Relaxed surfaces of Fe5Ir4 (I4/mmm)

Miller indices refer to the conventional cell with roughly a = 8.0 Å, c = 3.7 Å. A slab's termination, or an adsorbate's site, needn't be the most stable one. Unless it was free, the lattice is the bulk crystal's, which may come from another functional.

A (301) slab (50 Fe and 40 Ir atoms), relaxed in r2SCAN:
90
Lattice="8.1255 0 0 0 13.4635 0 0 0 23.0656" pbc="T T F"
Fe 4.063 3.978 7.044
Fe 0 10.709 7.044
Fe 0 6.249 7.135
Fe 4.063 12.981 7.135
Fe 0 1.684 7.185
Fe 1.321 3.969 7.225
Fe 6.804 3.969 7.225
Fe 4.063 8.415 7.185
Fe 2.742 10.7 7.225
Fe 5.384 10.7 7.225
Ir 2.76 1.725 7.272
Ir 5.366 1.725 7.272
Ir 2.668 6.206 7.267
Ir 5.458 6.206 7.267
Ir 1.303 8.457 7.272
Ir 6.822 8.457 7.272
Ir 1.395 12.938 7.267
Ir 6.73 12.938 7.267
Ir 2.729 4.496 9.294
Ir 5.396 4.496 9.294
Fe 4.063 6.726 9.333
Ir 1.334 11.227 9.294
Ir 6.792 11.227 9.294
Fe 0 13.457 9.333
Fe 2.722 0.025 9.376
Fe 5.404 0.025 9.376
Ir 1.306 2.232 9.399
Ir 6.82 2.232 9.399
Fe 4.063 2.309 9.395
Fe 0 4.515 9.355
Fe 1.341 6.757 9.376
Fe 6.784 6.757 9.376
Fe 0 9.041 9.395
Ir 2.757 8.963 9.399
Ir 5.369 8.963 9.399
Fe 4.063 11.247 9.355
Ir 1.329 0.583 11.52
Ir 6.796 0.583 11.52
Fe 0 2.811 11.533
Fe 2.697 2.811 11.533
Fe 5.428 2.811 11.533
Ir 1.329 5.039 11.546
Fe 4.063 5.047 11.5
Ir 6.796 5.039 11.546
Ir 2.733 7.315 11.52
Ir 5.392 7.315 11.52
Fe 1.366 9.543 11.533
Fe 4.063 9.543 11.533
Fe 6.76 9.543 11.533
Fe 0 11.778 11.5
Ir 2.733 11.77 11.546
Ir 5.392 11.77 11.546
Fe 4.063 0.575 11.566
Fe 0 7.307 11.566
Fe 0 1.107 13.71
Fe 4.063 3.313 13.671
Ir 1.306 3.39 13.667
Ir 6.82 3.39 13.667
Fe 0 5.628 13.733
Fe 2.722 5.597 13.69
Fe 5.404 5.597 13.69
Fe 4.063 7.839 13.71
Fe 0 10.044 13.671
Ir 2.757 10.122 13.667
Ir 5.369 10.122 13.667
Fe 1.341 12.328 13.69
Fe 6.784 12.328 13.69
Fe 4.063 12.36 13.733
Ir 2.729 1.126 13.771
Ir 5.396 1.126 13.771
Ir 1.334 7.858 13.771
Ir 6.792 7.858 13.771
Fe 1.321 1.653 15.841
Fe 6.804 1.653 15.841
Ir 2.76 3.897 15.794
Ir 5.366 3.897 15.794
Ir 1.395 6.148 15.799
Ir 6.73 6.148 15.799
Fe 2.742 8.385 15.841
Fe 5.384 8.385 15.841
Ir 1.303 10.628 15.794
Ir 6.822 10.628 15.794
Ir 2.668 12.879 15.799
Ir 5.458 12.879 15.799
Fe 0 3.938 15.881
Fe 4.063 6.104 15.93
Fe 4.063 10.67 15.881
Fe 0 12.836 15.93
Fe 4.063 1.644 16.021
Fe 0 8.376 16.021
